Relaxed structures: Fr4CuBr3

In Fr4CuBr3, a fraction x of the Fr atoms was replaced by Cs. Every composition used one cell of 8 atoms with 4 of these sites, and the atoms and the lattice relaxed.

Fr4CuBr3 (Cmmm), relaxed in BLYP+SOC (our DFT code):
{"group": "Cmmm", "cell": {"a": 10.966, "b": 15.486, "c": 5.474}, "sites": [["Br", "2d", 0, 0, 0.5], ["Br", "4e", 0.25, 0.25, 0], ["Cu", "2c", 0, 0.5, 0.5], ["Fr", "4g", 0.2479, 0, 0], ["Fr", "4j", 0, 0.2495, 0.5]]}

Fr4CuBr3 (Cmmm), relaxed in vdW-DF2 (VASP):
{"group": "Cmmm", "cell": {"a": 10.73, "b": 15.152, "c": 5.357}, "sites": [["Br", "2d", 0, 0, 0.5], ["Br", "4e", 0.25, 0.25, 0], ["Cu", "2c", 0, 0.5, 0.5], ["Fr", "4g", 0.2484, 0, 0], ["Fr", "4j", 0, 0.2498, 0.5]]}

Fr4CuBr3 (Cmmm), relaxed in r2SCAN+D3(BJ) (our DFT code):
{"group": "Cmmm", "cell": {"a": 10.497, "b": 14.799, "c": 5.225}, "sites": [["Br", "2d", 0, 0, 0.5], ["Br", "4e", 0.25, 0.25, 0], ["Cu", "2c", 0, 0.5, 0.5], ["Fr", "4g", 0.2496, 0.5, 0], ["Fr", "4j", 0, 0.251, 0.5]]}

Fr3CsCuBr3 (Amm2), relaxed in vdW-DF2 (VASP):
{"group": "Amm2", "cell": {"a": 5.332, "b": 15.062, "c": 10.702}, "sites": [["Br", "2b", 0.5, 0, 0.0038], ["Br", "4d", 0, 0.2478, 0.2501], ["Cs", "2a", 0, 0, 0.2452], ["Cu", "2b", 0.5, 0, 0.498], ["Fr", "2a", 0, 0, 0.7526], ["Fr", "4e", 0.5, 0.2496, 0.5002]]}

Fr2Cs2CuBr3 (Cmmm), relaxed in BLYP+SOC (our DFT code):
{"group": "Cmmm", "cell": {"a": 10.834, "b": 15.392, "c": 5.413}, "sites": [["Br", "2d", 0, 0, 0.5], ["Br", "4e", 0.25, 0.25, 0], ["Cs", "4j", 0, 0.2473, 0.5], ["Cu", "2c", 0, 0.5, 0.5], ["Fr", "4g", 0.25, 0, 0]]}

Fr2Cs2CuBr3 (Cmmm), relaxed in vdW-DF2 (VASP):
{"group": "Cmmm", "cell": {"a": 10.606, "b": 15.049, "c": 5.291}, "sites": [["Br", "2d", 0, 0, 0.5], ["Br", "4e", 0.25, 0.25, 0], ["Cs", "4j", 0, 0.2468, 0.5], ["Cu", "2c", 0, 0.5, 0.5], ["Fr", "4g", 0.2497, 0.5, 0]]}

Fr2Cs2CuBr3 (Cmmm), relaxed in r2SCAN+D3(BJ) (our DFT code):
{"group": "Cmmm", "cell": {"a": 10.371, "b": 14.719, "c": 5.162}, "sites": [["Br", "2d", 0, 0, 0.5], ["Br", "4e", 0.25, 0.25, 0], ["Cs", "4j", 0, 0.2485, 0.5], ["Cu", "2c", 0, 0.5, 0.5], ["Fr", "4g", 0.2484, 0.5, 0]]}

FrCs3CuBr3 (Amm2), relaxed in vdW-DF2 (VASP):
{"group": "Amm2", "cell": {"a": 5.268, "b": 14.953, "c": 10.564}, "sites": [["Br", "2b", 0.5, 0, 0.9963], ["Br", "4d", 0, 0.2475, 0.7494], ["Cs", "2a", 0, 0, 0.7524], ["Cs", "4e", 0.5, 0.2483, 0.9993], ["Cu", "2b", 0.5, 0, 0.5031], ["Fr", "2a", 0, 0, 0.2509]]}

Cs4CuBr3 (Cmmm), relaxed in BLYP+SOC (our DFT code):
{"group": "Cmmm", "cell": {"a": 10.761, "b": 15.192, "c": 5.366}, "sites": [["Br", "2d", 0, 0, 0.5], ["Br", "4e", 0.25, 0.25, 0], ["Cs", "4g", 0.2467, 0, 0], ["Cs", "4j", 0, 0.2487, 0.5], ["Cu", "2c", 0, 0.5, 0.5]]}

Cs4CuBr3 (Cmmm), relaxed in vdW-DF2 (VASP):
{"group": "Cmmm", "cell": {"a": 10.525, "b": 14.856, "c": 5.246}, "sites": [["Br", "2d", 0, 0, 0.5], ["Br", "4e", 0.25, 0.25, 0], ["Cs", "4g", 0.2474, 0, 0], ["Cs", "4j", 0, 0.2491, 0.5], ["Cu", "2c", 0, 0.5, 0.5]]}
